Relaxed point defects in TiO2 (Pbcn)

Each is one defect in a periodic cell, named by the atoms that it adds and removes. Nearby atoms may have rearranged, and its site needn't be the most stable one. Unless it was free, the lattice is the bulk crystal's, which may come from another functional.

Ti in place of one O atom (O63Ti33, charge +5, atomic moments summing to 0.7 μB), loosely relaxed in r2SCAN:
96
Lattice="9.0908 -5.5134 0 9.0908 5.5134 0 0 -5.5134 9.7874" pbc="T T T"
O 7.805 -3.299 0.347
O 12.423 2.031 0.342
O 3.438 -0.671 0.435
O 17.082 -0.659 0.355
O 8.034 -0.629 0.381
O 12.649 -0.62 0.363
O 7.844 2.108 0.409
O 12.315 -3.473 0.511
Ti 8.678 -4.643 1.168
Ti 6.811 -1.794 1.214
Ti 11.44 -1.664 1.181
Ti 2.255 0.484 1.181
Ti 9.01 0.878 1.194
Ti 13.725 0.917 1.246
Ti 4.867 0.996 1.226
Ti 11.349 3.231 1.23
Ti 15.892 -1.839 1.266
O 1.04 -0.641 2.01
O 5.573 -0.578 2.047
O 5.776 -3.37 2.053
O 10.11 -0.708 2.061
O 14.686 -0.628 2.063
O 10.295 2.013 2.113
O 5.814 2.196 2.132
O 12.489 -4.8 2.749
O 3.31 -2.132 2.834
O 7.87 -2.111 2.816
O 12.34 -2.126 2.84
O 16.993 -2.089 2.849
O 12.592 0.627 2.829
O 8.031 -4.843 2.876
O 8.038 0.638 2.856
Ti 9.102 -6.465 3.712
Ti 6.766 -3.679 3.706
Ti 4.517 -0.972 3.669
Ti 9.08 -0.95 3.662
Ti 13.618 -0.949 3.697
Ti 11.397 1.729 3.773
Ti 6.885 1.817 3.755
Ti 11.467 -3.597 3.927
O 5.571 -4.854 4.513
O 10.146 -4.839 4.468
O 1.247 -2.113 4.494
O 5.764 -2.091 4.487
O 10.333 -2.127 4.498
O 14.883 -2.079 4.5
O 10.127 0.62 4.541
O 5.568 0.665 4.461
O 12.588 -6.098 5.239
O 8.07 -6.125 5.282
O 3.323 -3.361 5.32
O 7.853 -3.363 5.284
O 16.965 -3.359 5.321
O 8.047 -0.615 5.308
O 12.579 -0.601 5.292
O 12.479 -3.329 5.369
Ti 6.816 -7.26 6.109
Ti 11.35 -7.247 6.069
Ti 13.729 -4.611 6.13
Ti 9.089 -4.546 6.081
Ti 6.852 -1.81 6.088
Ti 9.059 0.946 6.142
Ti 4.557 -4.528 6.154
Ti 11.372 -1.713 6.172
O 10.152 -6.119 6.945
O 10.316 -3.365 6.911
O 14.864 -3.354 6.92
O 1.206 -3.343 6.933
O 5.624 -0.617 6.931
O 5.565 -6.127 6.955
O 5.781 -3.365 6.954
O 10.138 -0.585 6.996
O 7.844 -7.589 7.728
O 12.41 -7.602 7.739
O 8.062 -4.856 7.719
O 12.62 -4.889 7.701
O 7.871 -2.111 7.741
O 12.375 -2.105 7.749
O 3.492 -4.84 7.771
O 17.159 -4.847 7.777
Ti 2.283 -3.548 8.42
Ti 4.544 -6.469 8.519
Ti 9.108 -6.467 8.543
Ti 13.721 -6.451 8.55
Ti 11.342 -3.781 8.451
Ti 6.877 -3.683 8.517
Ti 15.879 -3.658 8.493
Ti 9.109 -0.991 8.537
O 5.728 -7.592 9.396
O 10.335 -7.607 9.44
O 5.604 -4.863 9.38
O 10.136 -4.877 9.399
O 14.708 -4.862 9.383
O 5.751 -2.139 9.434
O 10.303 -2.131 9.406
O 1.042 -4.783 9.505
